Relaxed structures from a DFT study of rutile TiO2 with 2 Al for Ti and 1 O vacancy in 16 formula units; lowest arrangement found, (101) film strained 50% of the way to the lattice of IrO2

They can include metastable forms, forms that only their symmetry keeps from distorting, and reference structures, such as a clean host or a free molecule. Many lattices were held, and may come from another functional. Learned potentials proposed many of the starting structures, and made any amorphous part.

A crystal, started in the rutile structure (2 Al, 31 O and 14 Ti atoms), relaxed in PBEsol while clamped as a (101) film:
47
Lattice="4.7954 4.5671 5.766 4.4956 4.5717 -5.9809 -4.707 4.4852 -5.7665" pbc="T T T"
O 0.701 8.157 -10.274
O 1.373 10.484 -8.864
Ti 0.049 9.206 -8.761
Ti 2.472 11.57 -7.611
Ti 2.207 6.786 -7.433
O 0.857 8.239 -7.296
Al -2.437 6.726 -7.246
O 3.153 7.677 -5.951
O 1.332 5.898 -5.907
Ti -0.294 8.816 -5.869
Ti -4.591 4.577 -5.77
O -3.272 5.841 -5.798
O 3.677 5.439 -4.464
Ti 2.279 6.782 -4.503
O 0.927 8.238 -4.497
O 5.475 8.175 -4.534
O 3.669 9.99 -4.49
O 0.838 3.574 -4.428
O -0.948 5.413 -4.386
Al -2.365 6.725 -4.394
Ti 2.56 11.572 -4.253
Ti 4.618 9.074 -3.1
O 6.054 10.463 -3.076
Ti -0.029 4.507 -2.995
O 1.409 5.892 -2.974
O 3.196 7.708 -3.012
Ti 0.198 9.205 -2.998
O -1.449 3.138 -2.907
O 1.524 10.48 -2.95
O 3.226 3.248 -2.85
Ti 2.323 6.813 -1.561
O 5.56 8.148 -1.586
O 0.908 3.602 -1.489
O 3.824 5.512 -1.495
O 0.923 8.153 -1.514
O 3.77 9.986 -1.549
O -0.898 5.419 -1.435
O 7.823 7.701 -0.179
Ti 4.649 9.111 -0.162
O 3.147 3.105 -0.072
Ti 0.09 4.457 -0.057
O 3.237 7.734 -0.077
O 1.493 5.883 -0.034
O 3.9 5.512 1.32
Ti 2.396 6.811 1.373
O 3.366 3.246 2.701
O 3.9 5.435 4.294

A crystal, started in the rutile structure (2 Al, 31 O and 14 Ti atoms), relaxed in r2SCAN+rVV10 while clamped as a (101) film:
47
Lattice="4.7751 4.5606 5.7816 4.4936 4.5651 -5.9949 -4.6892 4.4814 -5.7816" pbc="T T T"
O 0.711 8.145 -10.307
O 1.379 10.472 -8.909
Ti 0.06 9.198 -8.79
Ti 2.475 11.556 -7.637
Ti 2.21 6.775 -7.418
Al -2.421 6.722 -7.269
O 0.869 8.235 -7.322
O 3.159 7.661 -5.971
Ti -0.146 4.542 -5.894
O 1.333 5.894 -5.928
Ti -0.284 8.807 -5.89
Ti -4.572 4.573 -5.792
O -3.255 5.84 -5.822
O 5.474 8.163 -4.552
O 0.839 3.571 -4.452
O 3.671 5.429 -4.485
Ti 2.28 6.773 -4.481
O 0.936 8.234 -4.515
O 3.664 9.974 -4.513
O -0.944 5.413 -4.406
Al -2.353 6.72 -4.415
Ti 2.555 11.555 -4.273
Ti 4.607 9.061 -3.056
O 6.043 10.448 -3.088
Ti -0.027 4.498 -2.953
O 1.408 5.886 -2.987
O 3.192 7.697 -3.024
Ti 0.198 9.196 -3.01
O 1.522 10.47 -2.951
O -1.443 3.134 -2.921
O 3.219 3.24 -2.864
O 5.544 8.133 -1.601
O 3.761 9.974 -1.561
O 0.91 3.599 -1.5
O -0.9 5.41 -1.453
O 3.822 5.508 -1.505
Ti 2.317 6.803 -1.531
O 0.921 8.142 -1.525
O 7.809 7.694 -0.187
O 3.14 3.099 -0.08
O 3.223 7.729 -0.081
Ti 0.095 4.443 -0.008
O 1.491 5.874 -0.04
O 3.89 5.508 1.314
Ti 2.388 6.802 1.41
O 3.352 3.238 2.698
O 3.881 5.426 4.298

A crystal, started in the rutile structure (2 Al, 31 O and 14 Ti atoms), relaxed in LDA while clamped as a (101) film:
47
Lattice="4.7483 4.5264 5.7204 4.4563 4.5302 -5.9415 -4.6655 4.4494 -5.7204" pbc="T T T"
O 0.691 8.082 -10.207
O 1.361 10.393 -8.808
Ti 0.042 9.123 -8.707
Ti 2.448 11.471 -7.568
Ti 2.185 6.728 -7.349
O 0.851 8.167 -7.25
Al -2.416 6.669 -7.197
O 1.318 5.843 -5.872
O 3.124 7.609 -5.916
Ti -0.142 4.507 -5.838
O -3.246 5.789 -5.762
Ti -0.289 8.748 -5.833
Ti -4.561 4.531 -5.73
O 5.426 8.099 -4.512
O 0.92 8.166 -4.473
O 3.635 9.905 -4.475
O 0.83 3.544 -4.41
O -0.943 5.371 -4.361
O 3.641 5.391 -4.442
Al -2.346 6.668 -4.368
Ti 2.258 6.728 -4.44
Ti 2.532 11.47 -4.231
O 5.996 10.367 -3.065
O 1.393 5.839 -2.959
O 3.164 7.643 -2.998
Ti 4.576 8.996 -3.032
Ti 0.186 9.121 -2.979
O -1.439 3.115 -2.891
Ti -0.026 4.468 -2.925
O 1.508 10.391 -2.94
O 3.2 3.224 -2.834
O 5.506 8.072 -1.59
O 3.733 9.899 -1.551
O 0.897 3.57 -1.489
O 3.791 5.47 -1.496
Ti 2.303 6.752 -1.519
O 0.909 8.079 -1.513
O -0.894 5.375 -1.435
O 7.755 7.641 -0.194
O 3.118 3.08 -0.082
O 3.202 7.67 -0.084
Ti 0.09 4.42 -0.009
O 1.476 5.829 -0.041
O 3.862 5.47 1.299
Ti 2.376 6.751 1.394
O 3.338 3.223 2.663
O 3.859 5.388 4.249
